Relaxed structures from a DFT study of the reaction Si3H8(g) → Si2H5* + SiH3* (dissociative adsorption) at two bonded surface atoms (bare Ge and bare Ge) on otherwise H-covered Ge(110)

They can include metastable forms and reference structures, such as a clean host or a free molecule. Learned potentials proposed many of the starting structures, and made any amorphous part.

A slab (Ge60H30Si3), relaxed in r2SCAN+rVV10 with the first 24 atoms held:
93
Lattice="12.0007 0 0 0 11.3144 0 0 0 30" pbc="T T F"
H 0 0.889 6
H 4 0.889 6
H 8.001 0.889 6
H 2 3.354 6
H 6 3.354 6
H 10.001 3.354 6
H 0 6.546 6
H 4 6.546 6
H 8.001 6.546 6
H 2 9.011 6
H 6 9.011 6
H 10.001 9.011 6
Ge 0 0 7.257
Ge 4 0 7.257
Ge 8.001 0 7.257
Ge 2 4.243 7.257
Ge 6 4.243 7.257
Ge 10.001 4.243 7.257
Ge 0 5.657 7.257
Ge 4 5.657 7.257
Ge 8.001 5.657 7.257
Ge 2 9.9 7.257
Ge 6 9.9 7.257
Ge 10.001 9.9 7.257
Ge 4.005 1.414 9.235
Ge 7.995 1.412 9.24
Ge 11.997 1.414 9.236
Ge 1.999 2.819 9.228
Ge 6 2.832 9.238
Ge 9.997 2.826 9.236
Ge 0.001 7.076 9.234
Ge 4.002 7.071 9.242
Ge 8.001 7.072 9.237
Ge 2.003 8.484 9.235
Ge 6.001 8.483 9.236
Ge 10 8.488 9.238
Ge 0.008 0.001 11.23
Ge 5.996 4.243 11.23
Ge 9.996 4.246 11.223
Ge 2.008 4.256 11.205
Ge 4.005 5.67 11.25
Ge 7.995 5.661 11.23
Ge 11.999 5.661 11.226
Ge 2.006 9.896 11.229
Ge 5.996 9.878 11.24
Ge 9.999 9.906 11.23
Ge 4.007 11.307 11.221
Ge 7.991 11.313 11.238
Ge 4.032 1.413 13.207
Ge 7.987 1.425 13.227
Ge 11.997 1.423 13.223
Ge 2.022 2.808 13.198
Ge 9.998 2.828 13.211
Ge 6.002 2.865 13.245
Ge 7.992 7.06 13.234
Ge 11.999 7.097 13.205
Ge 5.97 8.449 13.234
Ge 2.018 8.482 13.221
Ge 9.98 8.487 13.218
Ge 3.968 6.997 13.312
Ge 2.203 4.553 14.905
Ge 5.912 4.324 15.201
Ge 10.007 4.252 15.181
Ge 0.021 5.629 15.17
Ge 7.988 5.617 15.199
Ge 1.999 9.917 15.194
Ge 5.999 9.901 15.193
Ge 9.993 9.917 15.189
Ge 4.005 11.296 15.177
Ge 7.992 11.3 15.192
Ge 11.996 11.298 15.187
Ge 4.077 5.966 15.618
H 4.019 0.902 16.418
H 11.977 0.89 16.437
H 2.159 3.116 16.393
H 6.01 3.375 16.422
H 10.03 3.352 16.433
H 0.071 6.525 16.424
H 8.032 6.535 16.439
H 2.001 9.024 16.449
H 10.006 9.024 16.445
H 7.99 0.869 16.455
H 5.993 9.031 16.464
H 0.248 3.298 17.826
Si 1.727 3.147 17.86
H 1.955 11.252 18.12
H 2.189 6.254 18.579
H 4.209 4.893 18.757
Si 2.357 1.139 18.89
Si 2.743 4.938 18.973
H 3.825 1.137 19.104
H 1.68 1.123 20.213
H 2.468 4.706 20.418

A slab (Ge60H30Si3), relaxed in r2SCAN+rVV10 with the first 24 atoms held:
93
Lattice="12.0007 0 0 0 11.3144 0 0 0 30" pbc="T T F"
H 0 0.889 6
H 4 0.889 6
H 8.001 0.889 6
H 2 3.354 6
H 6 3.354 6
H 10.001 3.354 6
H 0 6.546 6
H 4 6.546 6
H 8.001 6.546 6
H 2 9.011 6
H 6 9.011 6
H 10.001 9.011 6
Ge 0 0 7.257
Ge 4 0 7.257
Ge 8.001 0 7.257
Ge 2 4.243 7.257
Ge 6 4.243 7.257
Ge 10.001 4.243 7.257
Ge 0 5.657 7.257
Ge 4 5.657 7.257
Ge 8.001 5.657 7.257
Ge 2 9.9 7.257
Ge 6 9.9 7.257
Ge 10.001 9.9 7.257
Ge 4.006 1.414 9.236
Ge 7.993 1.412 9.24
Ge 11.998 1.415 9.236
Ge 2 2.819 9.229
Ge 6 2.833 9.238
Ge 9.996 2.825 9.237
Ge 0.001 7.078 9.229
Ge 4.002 7.07 9.245
Ge 8 7.073 9.237
Ge 2.004 8.485 9.236
Ge 6 8.484 9.237
Ge 9.999 8.488 9.238
Ge 0.009 0 11.227
Ge 7.989 -0.001 11.239
Ge 5.996 4.244 11.23
Ge 9.996 4.247 11.224
Ge 2.009 4.258 11.206
Ge 7.995 5.662 11.231
Ge 11.999 5.661 11.215
Ge 2.01 9.898 11.229
Ge 5.993 9.876 11.245
Ge 9.997 9.91 11.227
Ge 4.008 11.311 11.225
Ge 4.005 5.673 11.258
Ge 4.032 1.416 13.213
Ge 7.988 1.426 13.227
Ge 11.997 1.424 13.218
Ge 2.021 2.812 13.201
Ge 9.999 2.83 13.214
Ge 6.004 2.866 13.244
Ge 7.995 7.06 13.236
Ge 11.998 7.109 13.181
Ge 5.97 8.445 13.241
Ge 2.023 8.483 13.221
Ge 9.979 8.494 13.215
Ge 3.968 6.989 13.333
Ge 2.187 4.556 14.91
Ge 0.013 5.654 15.141
Ge 5.919 4.319 15.204
Ge 10.015 4.26 15.182
Ge 7.991 5.618 15.201
Ge 1.999 9.919 15.194
Ge 6.001 9.902 15.195
Ge 9.993 9.921 15.188
Ge 4.007 11.297 15.184
Ge 7.992 11.303 15.192
Ge 11.997 11.3 15.179
Ge 4.075 5.947 15.652
H 4.022 0.896 16.43
H 11.976 0.9 16.423
H 1.856 3.116 16.386
H 6.05 3.36 16.413
H 10.074 3.372 16.443
H 8.035 6.535 16.441
H 0.054 6.572 16.378
H 10.009 9.028 16.445
H 7.99 0.873 16.454
H 1.992 9.028 16.451
H 5.999 9.034 16.468
H 3.754 3.287 17.842
Si 2.275 3.154 17.857
H 2.012 11.265 18.136
H 1.764 6.274 18.453
H 11.779 4.888 18.695
Si 1.606 1.159 18.894
Si 1.244 4.967 18.918
H 0.136 1.165 19.089
H 2.266 1.144 20.227
H 1.512 4.817 20.373

A slab (Ge60H30Si3), relaxed in r2SCAN+rVV10 with the first 24 atoms held:
93
Lattice="12.0007 0 0 0 11.3144 0 0 0 30" pbc="T T F"
H 0 0.889 6
H 4 0.889 6
H 8.001 0.889 6
H 2 3.354 6
H 6 3.354 6
H 10.001 3.354 6
H 0 6.546 6
H 4 6.546 6
H 8.001 6.546 6
H 2 9.011 6
H 6 9.011 6
H 10.001 9.011 6
Ge 0 0 7.257
Ge 4 0 7.257
Ge 8.001 0 7.257
Ge 2 4.243 7.257
Ge 6 4.243 7.257
Ge 10.001 4.243 7.257
Ge 0 5.657 7.257
Ge 4 5.657 7.257
Ge 8.001 5.657 7.257
Ge 2 9.9 7.257
Ge 6 9.9 7.257
Ge 10.001 9.9 7.257
Ge -0.001 1.413 9.238
Ge 4.008 1.413 9.237
Ge 7.993 1.411 9.24
Ge 2.002 2.817 9.229
Ge 6.001 2.833 9.237
Ge 9.998 2.823 9.235
Ge 0.003 7.078 9.227
Ge 4.004 7.07 9.245
Ge 8.003 7.072 9.238
Ge 2.007 8.485 9.236
Ge 6.003 8.483 9.237
Ge 10.001 8.488 9.238
Ge 0.013 0 11.232
Ge 7.991 0 11.239
Ge 6 4.24 11.232
Ge 9.999 4.244 11.22
Ge 2.012 4.254 11.208
Ge 0 5.658 11.21
Ge 7.998 5.659 11.232
Ge 2.014 9.898 11.228
Ge 5.998 9.873 11.246
Ge 9.999 9.912 11.225
Ge 4.013 11.31 11.227
Ge 4.009 5.668 11.255
Ge 0 1.418 13.23
Ge 4.038 1.409 13.22
Ge 7.995 1.423 13.229
Ge 2.026 2.804 13.205
Ge 10.006 2.828 13.211
Ge 6.01 2.861 13.246
Ge 8 7.055 13.238
Ge 11.996 7.115 13.167
Ge 5.975 8.441 13.243
Ge 2.025 8.479 13.215
Ge 9.978 8.496 13.212
Ge 3.97 6.986 13.326
Ge 2.199 4.574 14.884
Ge 0.026 5.664 15.123
Ge 5.931 4.314 15.205
Ge 10.033 4.259 15.178
Ge 8.004 5.612 15.206
Ge 2.001 9.907 15.189
Ge 6.002 9.897 15.199
Ge 9.998 9.913 15.192
Ge 0.002 11.292 15.194
Ge 4.005 11.288 15.191
Ge 7.996 11.295 15.194
Ge 4.088 5.947 15.647
H 4.002 0.878 16.442
H 6.054 3.358 16.416
H 10.103 3.356 16.427
H 8.046 6.532 16.444
H 0.087 6.579 16.363
H 2 9.015 16.447
H 10.008 9.012 16.443
H 7.995 0.866 16.455
H 11.997 0.871 16.452
H 1.77 3.251 16.459
H 6.005 9.025 16.469
Si 2.216 3.284 17.916
H 3.698 3.251 17.887
H 10.343 5.49 18.082
H 1.889 6.406 18.363
H 1.69 2.026 18.508
Si 1.398 5.173 19.029
Si 11.077 5.207 19.338
H 10.63 3.898 19.877
H 10.756 6.267 20.328
H 2.022 5.093 20.381
